Computed properties of MnTe4 (P4/mcc)

This crystal was built from TiTe4 (P4/mcc; itself a constructed crystal) by replacing Ti by Mn.

How was it computed?
PBEsol: plane-wave DFT (our DFT code), gave the structure
HSE06: hybrid DFT (VASP), at the PBEsol geometry

Computing times, on virtual CPUs of a shared AMD EPYC server
Method | k-points | One run
PBEsol (our DFT code) | 5×5×5 | 64 s on 1 CPU
r2SCAN (our DFT code) | 5×5×5 | 60 s on 1 CPU
HSE06 (VASP) | 6×6×6 | not given
PBEsol+DMFT (w2dynamics) | 6×6×6 | not given
One run is the wall time to compute the 10-atom cell from scratch, at fixed geometry with those k-points, plus any analysis of its bands, orbitals and charges, which differs between methods. HSE06 (VASP) takes its exact exchange from every second k-point along each axis. DMFT's k-points and times are for primitive cells, which can have fewer atoms, and one run covers its bands and all the iterations of its loop.

The formation energy's elemental references include antiferromagnetic fcc Mn. HSE06 tends to make a metal's bands too wide and its moments too large, so a GGA is often nearer to measurement. The density of states is a broadened average over interpolated bands, and can be 20% or more from the value at the Fermi level itself. Bulk MnTe4 was computed with parallel spins. At its relaxed geometry under PBEsol, the lower of two antiparallel starts ends about 55 meV per magnetic atom lower, so the moment, gap and stability given are not the ground state's.

What does the calculation predict?
Property | Method and value
Formation energy (eV/atom) | PBEsol gives 0.056
Spin moment per atom (μB) | PBEsol gives 0.55, HSE06 gives 0.68
Volume per atom (Å³) | PBEsol gives 27.11
Density of states within 0.4 eV of E_F (states/eV per atom) | PBEsol gives 0.62, HSE06 gives 0.41

It has no band gap in PBEsol, and the states at the Fermi level are mainly Te p and Mn d. It has none in HSE06 either. The machine-learned potential PET-OMat-S disagrees on the volume per atom, giving 30.18 Å³. r2SCAN in our DFT code disagrees on the spin moment per atom, giving 0.86 μB. OFR2 in the program VASP has no result, as it failed a test of convergence. The hybrid HSE06 in our DFT code has no result, as it relaxes the crystal to another structure. Dynamical mean-field theory (PBEsol+DMFT in w2dynamics; U = 6 eV and J = 0.76 eV on Mn d; a static U of 2 eV on Te p) describes the paramagnet at 600 K. Such results depend on U and J, and some true Mott insulators stay metals. The paramagnet is a bad metal, in which d electrons of Mn scatter too strongly to form quasiparticles, so it has no mass enhancement. It has unscreened d moments of up to 3.2 μB.

What is known of its stability?
At 0 K, PBEsol finds almost no stiffness against one strain. In PBEsol it is unstable against its elements.

Where are the atoms?
data_MnTe4
_symmetry_space_group_name_H-M 'P4/mcc'
_symmetry_Int_Tables_number 124
_cell_length_a 6.309
_cell_length_b 6.309
_cell_length_c 6.812
_cell_angle_alpha 90
_cell_angle_beta 90
_cell_angle_gamma 90
loop_
_atom_site_label
_atom_site_fract_x
_atom_site_fract_y
_atom_site_fract_z
Mn1 0 0 0.25
Te1 0.1479 0.3191 0